Relaxed structures: Fm-3m TiN(100) on Fdd2 TiP2S6(110)

15 cells of TiN(100) on 1 of TiP2S6(110), with [01-3] along [1-10]; the film is strained by +4.9% and +0.5% in the plane and −0.8% along its normal. The learned potential PET-MAD placed the film on the substrate, for up to three pairs of terminations. DFT then relaxed up to 6 Å on each side of the interface, with the rest of the substrate held and the rest of the film rigid, and the same atoms of each slab alone.

The slab of Fdd2 TiP2S6(110) alone (24 P, 72 S and 12 Ti atoms), relaxed in r2SCAN+rVV10:
108
Lattice="6.7234 0 0 0 21.0637 0 0 0 33.6" pbc="T T F"
S 5.022 15.742 7.064
S 4.814 12.388 7.301
S 1.912 14.223 7.314
P 3.812 14.361 7.642
S 1.493 6.889 7.731
S 1.943 10.344 7.729
S 4.95 8.815 7.789
P 1.526 8.688 8.769
Ti 4.107 10.923 8.778
P 6.114 8.797 9.414
Ti 1.368 6.149 9.928
P 4.075 14.108 9.865
S 0.266 4.04 10.293
S 3.133 12.355 10.404
S 6.043 14.176 10.431
S 2.817 1.649 10.463
S 3.351 4.986 10.505
S 5.968 7.073 10.528
S 2.458 8.289 10.519
S 5.829 10.478 10.452
S 0.046 20.786 10.603
S 3.131 19.415 10.74
S 6.518 17.447 10.753
S 3.189 15.631 10.876
P 2.095 3.449 10.964
P 6.372 19.184 11.767
Ti 5.274 15.76 12.037
Ti 1.937 21.037 12.111
P 4.254 19.194 12.405
P 2.033 3.409 13.188
S 0.65 15.524 13.368
S 4.094 17.452 13.403
S 0.743 19.42 13.462
S 3.992 3.622 13.625
S 0.572 12.186 13.636
S 3.872 20.79 13.572
S 1.149 1.654 13.69
S 4.451 14.154 13.701
S 4.572 10.259 13.754
S 4.35 6.92 13.923
S 0.977 8.888 13.864
S 1.07 4.993 13.958
P 6.41 13.94 14.138
P 4.195 8.674 14.928
Ti 3.138 5.261 15.234
Ti 6.5 10.526 15.234
P 2.082 8.674 15.54
P 6.59 13.94 16.33
S 5.207 4.993 16.51
S 1.927 6.92 16.545
S 5.3 8.888 16.604
S 1.705 10.259 16.714
S 5.128 1.654 16.778
S 2.284 3.622 16.843
S 5.705 12.186 16.832
S 1.826 14.154 16.767
S 2.405 20.79 16.896
S 5.534 19.42 17.006
S 5.627 15.524 17.1
S 2.183 17.452 17.065
P 4.244 3.409 17.28
P 2.028 19.206 18.07
Ti 0.972 15.792 18.376
Ti 4.333 21.058 18.376
P 6.638 19.206 18.682
P 4.423 3.409 19.473
S 3.04 15.524 19.652
S 6.484 17.452 19.687
S 3.133 19.42 19.746
S 6.382 3.622 19.909
S 2.962 12.186 19.92
S 6.262 20.79 19.856
S 3.538 1.654 19.974
S 0.239 10.259 20.038
S 0.118 14.154 19.985
S 3.367 8.888 20.148
S 3.46 4.993 20.242
S 0.016 6.92 20.207
P 2.077 13.94 20.422
P 6.577 8.659 21.206
Ti 2.171 10.495 21.501
Ti 5.553 5.215 21.583
P 4.467 8.649 21.845
P 2.037 13.986 22.645
S 0.932 5.097 22.736
S 4.312 6.907 22.855
S 0.97 8.899 22.882
S 4.058 10.247 23.011
S 0.765 15.522 23.09
S 4.824 17.616 23.06
S 1.623 18.864 23.132
S 4.808 3.652 23.219
S 1.326 12.186 23.164
S 5.009 21.02 23.164
S 1.002 1.812 23.277
S 3.85 14.618 23.315
Ti 2.716 16.725 23.667
P 0.059 3.586 23.765
P 4.711 19.345 24.205
Ti 0.006 0.382 24.87
P 2.604 19.244 24.88
S 5.878 19.315 25.829
S 2.642 17.411 25.877
P 0.309 3.895 25.984
S 2.147 20.857 25.959
S 6.003 1.837 26.305
S 2.191 3.751 26.367
S 5.75 5.212 26.544

The strained slab of Fm-3m TiN(100) alone (90 N and 90 Ti atoms), relaxed in r2SCAN+rVV10:
180
Lattice="6.7234 0 0 0 21.0637 0 0 0 24" pbc="T T F"
N 3.542 0.846 6.744
N 0.853 2.249 6.744
N 4.887 3.654 6.744
N 2.198 5.058 6.744
N 6.231 6.462 6.744
N 3.542 7.867 6.744
N 0.853 9.271 6.744
N 4.887 10.675 6.744
N 2.198 12.08 6.744
N 6.232 13.484 6.744
N 3.542 14.888 6.744
N 0.853 16.292 6.744
N 4.887 17.697 6.744
N 2.198 19.101 6.744
N 6.232 20.505 6.744
Ti 1.525 0.142 6.898
Ti 5.56 1.547 6.897
Ti 2.87 2.95 6.897
Ti 0.181 4.356 6.897
Ti 4.215 5.759 6.898
Ti 1.525 7.164 6.897
Ti 5.559 8.568 6.897
Ti 2.87 9.972 6.897
Ti 0.181 11.377 6.897
Ti 4.214 12.78 6.897
Ti 1.526 14.186 6.897
Ti 5.559 15.589 6.897
Ti 2.87 16.994 6.897
Ti 0.18 18.398 6.897
Ti 4.215 19.802 6.897
N 1.525 0.143 8.852
Ti 3.542 0.846 8.886
N 5.559 1.547 8.852
Ti 0.852 2.252 8.886
N 2.87 2.951 8.852
Ti 4.888 3.653 8.886
N 0.181 4.356 8.852
Ti 2.197 5.058 8.886
N 4.215 5.76 8.852
Ti 6.232 6.461 8.886
N 1.525 7.164 8.852
Ti 3.541 7.868 8.886
N 5.559 8.568 8.852
Ti 0.853 9.271 8.886
N 2.87 9.973 8.852
Ti 4.887 10.675 8.886
N 0.181 11.377 8.852
Ti 2.198 12.078 8.886
N 4.215 12.782 8.852
Ti 6.232 13.484 8.886
N 1.525 14.185 8.852
Ti 3.542 14.888 8.886
N 5.559 15.59 8.852
Ti 0.852 16.293 8.886
N 2.87 16.994 8.852
Ti 4.887 17.696 8.886
N 0.181 18.398 8.852
Ti 2.198 19.1 8.886
N 4.215 19.803 8.852
Ti 6.231 20.505 8.886
Ti 1.526 0.142 10.939
Ti 5.56 1.548 10.939
Ti 2.87 2.951 10.939
Ti 0.181 4.356 10.939
Ti 4.215 5.761 10.939
Ti 1.525 7.164 10.939
Ti 5.559 8.569 10.939
Ti 2.87 9.972 10.939
Ti 0.181 11.378 10.939
Ti 4.215 12.782 10.939
Ti 1.525 14.186 10.939
Ti 5.56 15.589 10.939
Ti 2.87 16.995 10.939
Ti 0.18 18.398 10.939
Ti 4.215 19.804 10.939
N 3.542 0.845 10.979
N 0.853 2.25 10.979
N 4.887 3.654 10.979
N 2.198 5.058 10.979
N 6.232 6.462 10.979
N 3.543 7.867 10.979
N 0.853 9.271 10.979
N 4.887 10.675 10.979
N 2.198 12.079 10.979
N 6.232 13.483 10.979
N 3.543 14.888 10.979
N 0.853 16.292 10.979
N 4.887 17.696 10.979
N 2.198 19.101 10.979
N 6.232 20.504 10.979
N 1.527 0.142 13.035
N 5.561 1.547 13.035
N 2.872 2.951 13.035
N 0.182 4.355 13.035
N 4.216 5.76 13.035
N 1.527 7.164 13.035
N 5.561 8.568 13.035
N 2.872 9.972 13.035
N 0.182 11.377 13.035
N 4.216 12.781 13.035
N 1.527 14.185 13.035
N 5.561 15.589 13.035
N 2.872 16.994 13.035
N 0.182 18.398 13.035
N 4.216 19.802 13.035
Ti 3.541 0.847 13.058
Ti 0.852 2.251 13.058
Ti 4.886 3.655 13.058
Ti 2.197 5.06 13.058
Ti 6.231 6.464 13.058
Ti 3.541 7.868 13.058
Ti 0.852 9.272 13.058
Ti 4.886 10.677 13.058
Ti 2.197 12.081 13.058
Ti 6.231 13.485 13.058
Ti 3.541 14.889 13.058
Ti 0.852 16.294 13.058
Ti 4.886 17.698 13.058
Ti 2.197 19.102 13.058
Ti 6.231 20.506 13.058
Ti 1.525 0.143 15.124
N 3.543 0.844 15.144
Ti 5.559 1.547 15.124
N 0.854 2.248 15.144
Ti 2.869 2.951 15.124
N 4.888 3.652 15.144
Ti 0.18 4.356 15.124
N 2.199 5.057 15.144
Ti 4.214 5.76 15.124
N 6.233 6.461 15.144
Ti 1.525 7.164 15.124
N 3.543 7.865 15.144
Ti 5.559 8.568 15.124
N 0.854 9.27 15.144
Ti 2.869 9.973 15.124
N 4.888 10.674 15.144
Ti 0.18 11.377 15.124
N 2.199 12.078 15.144
Ti 4.214 12.781 15.124
N 6.233 13.482 15.144
Ti 1.525 14.185 15.124
N 3.543 14.886 15.144
Ti 5.559 15.59 15.124
N 0.854 16.291 15.144
Ti 2.869 16.994 15.124
N 4.888 17.695 15.144
Ti 0.18 18.398 15.124
N 2.199 19.099 15.144
Ti 4.214 19.802 15.124
N 6.233 20.503 15.144
Ti 3.543 0.844 17.101
Ti 0.854 2.248 17.101
Ti 4.888 3.652 17.101
Ti 2.199 5.056 17.101
Ti 6.233 6.461 17.101
Ti 3.543 7.865 17.101
Ti 0.854 9.269 17.101
Ti 4.888 10.673 17.101
Ti 2.199 12.078 17.101
Ti 6.233 13.482 17.101
Ti 3.543 14.886 17.101
Ti 0.854 16.29 17.101
Ti 4.888 17.695 17.101
Ti 2.199 19.099 17.101
Ti 6.233 20.503 17.101
N 1.527 0.144 17.257
N 5.561 1.548 17.257
N 2.871 2.953 17.257
N 0.182 4.357 17.257
N 4.216 5.761 17.257
N 1.527 7.165 17.257
N 5.561 8.57 17.257
N 2.871 9.974 17.257
N 0.182 11.378 17.257
N 4.216 12.783 17.257
N 1.527 14.187 17.257
N 5.561 15.591 17.257
N 2.871 16.995 17.257
N 0.182 18.399 17.257
N 4.216 19.804 17.257
